Relaxed point defects in GaTi3N2 (P63/mmc)

Each is one defect in a periodic cell, named by the atoms that it adds and removes. Nearby atoms may have rearranged, and its site needn't be the most stable one. Unless it was free, the lattice is the bulk crystal's, which may come from another functional.

One interstitial S atom (Ga18N36STi54), relaxed in r2SCAN with the lattice free:
109
Lattice="4.5046 7.8022 0 4.5046 -7.8022 0 0 0 -18.1634" pbc="T T T"
Ti 3.014 -5.192 -18.156
Ti 1.495 -2.589 -18.156
Ti 0.013 0.012 -18.158
Ti 2.993 0.012 -18.158
Ti 1.503 2.593 -18.158
Ti 4.504 2.597 -18.156
N 6.007 -1.728 -16.969
N 4.508 -4.333 -16.928
N 2.977 -1.718 -16.939
N 1.503 0.873 -16.905
N 4.501 0.873 -16.928
N 7.531 0.892 -16.939
N 3.009 3.444 -16.939
N 6.007 3.473 -16.917
N 4.509 6.078 -16.928
Ti 6.029 -3.459 -15.861
Ti 4.497 -0.881 -15.861
Ti 7.496 -0.844 -15.861
Ti 3.007 -3.444 -15.781
Ti 6.022 1.728 -15.781
Ti 4.489 4.333 -15.781
Ti 4.533 -6.047 -15.68
Ti 1.476 -0.845 -15.68
Ti 3.004 1.708 -15.68
Ga 2.923 -5.019 -13.617
Ga 4.674 -2.943 -13.617
Ga 3.209 -0.866 -13.617
Ga 5.622 0.034 -13.617
Ga 8.153 0.264 -13.617
S 1.503 0.873 -13.617
Ga 4.7 2.589 -13.617
Ga 2.155 3.22 -13.617
Ga 5.895 5.048 -13.617
Ga 3.221 5.527 -13.617
Ti 4.533 -6.047 -11.554
Ti 1.476 -0.845 -11.554
Ti 3.004 1.708 -11.554
Ti 3.007 -3.444 -11.453
Ti 6.022 1.728 -11.453
Ti 4.489 4.333 -11.453
Ti 6.029 -3.459 -11.373
Ti 4.497 -0.881 -11.373
Ti 7.496 -0.844 -11.373
N 4.508 -4.333 -10.307
N 2.977 -1.718 -10.295
N 6.007 -1.728 -10.266
N 1.503 0.873 -10.329
N 4.501 0.873 -10.307
N 7.531 0.892 -10.295
N 3.009 3.445 -10.295
N 6.007 3.473 -10.317
N 4.509 6.078 -10.307
Ti 3.014 -5.192 -9.078
Ti 1.495 -2.589 -9.078
Ti 0.013 0.013 -9.076
Ti 2.993 0.012 -9.076
Ti 1.503 2.593 -9.076
Ti 4.504 2.597 -9.078
Ti 4.507 -2.6 -9.03
Ti 6.002 0.007 -9.03
Ti 3.008 5.211 -9.03
N 4.508 -6.063 -7.839
N 3.001 -3.461 -7.826
N 6.008 -3.469 -7.822
N 1.502 -0.859 -7.839
N 4.499 -0.858 -7.822
N 7.515 -0.857 -7.822
N 3.003 1.738 -7.839
N 6.01 1.742 -7.826
N 4.507 4.337 -7.826
Ti 4.506 -4.329 -6.694
Ti 3.002 -1.728 -6.702
Ti 6.007 -1.728 -6.684
Ti 1.503 0.873 -6.707
Ti 4.505 0.872 -6.694
Ti 7.51 0.874 -6.702
Ti 3.005 3.472 -6.702
Ti 6.007 3.473 -6.7
Ti 4.506 6.075 -6.694
Ga 3.006 -5.197 -4.535
Ga 1.503 -2.593 -4.535
Ga 4.494 -2.603 -4.535
Ga 0.005 0.01 -4.535
Ga 2.999 0.007 -4.535
Ga 6.006 0.02 -4.535
Ga 1.504 2.601 -4.535
Ga 4.504 2.606 -4.535
Ga 3.017 5.201 -4.536
Ti 4.506 -4.329 -2.377
Ti 3.002 -1.728 -2.369
Ti 6.007 -1.728 -2.387
Ti 1.503 0.873 -2.364
Ti 4.505 0.872 -2.377
Ti 7.51 0.874 -2.369
Ti 3.005 3.472 -2.369
Ti 6.007 3.473 -2.371
Ti 4.506 6.075 -2.377
N 4.508 -6.063 -1.232
N 3.001 -3.461 -1.245
N 6.008 -3.469 -1.249
N 1.502 -0.859 -1.232
N 4.499 -0.858 -1.249
N 7.515 -0.857 -1.249
N 3.003 1.738 -1.232
N 6.009 1.742 -1.245
N 4.507 4.337 -1.245
Ti 4.507 -2.6 -0.041
Ti 6.002 0.007 -0.041
Ti 3.008 5.211 -0.041
